Relaxed structures from a DFT study of a free-standing (100) film of 12 cation layers cut from rock salt (Fm-3m) ZnO; bare

They can include metastable forms, forms that only their symmetry keeps from distorting, and reference structures, such as a clean host or a free molecule. Many lattices were held, and may come from another functional. Learned potentials proposed many of the starting structures, and made any amorphous part.

A film (12 O and 12 Zn atoms), relaxed in r2SCAN+rVV10:
24
Lattice="3.0118 0 0 0 3.0118 0 0 0 37.5" pbc="T T F"
O 3.01 3.01 7.017
Zn 1.504 1.504 7.064
O 1.504 1.504 9.17
Zn 3.01 3.01 9.155
Zn 1.505 1.505 11.296
O 3.011 3.011 11.292
O 1.506 1.505 13.425
Zn 0 3.011 13.425
Zn 1.506 1.506 15.554
O 0 3.011 15.554
O 1.505 1.505 17.684
Zn 3.011 3.011 17.684
Zn 1.505 1.505 19.816
O 3.01 3.011 19.815
O 1.504 1.505 21.946
Zn 3.01 3.01 21.946
Zn 1.503 1.505 24.075
O 3.009 3.011 24.075
O 1.502 1.505 26.208
Zn 3.008 3.011 26.204
Zn 1.503 1.506 28.345
O 3.008 3.011 28.33
Zn 3.009 0 30.436
O 1.503 1.506 30.483
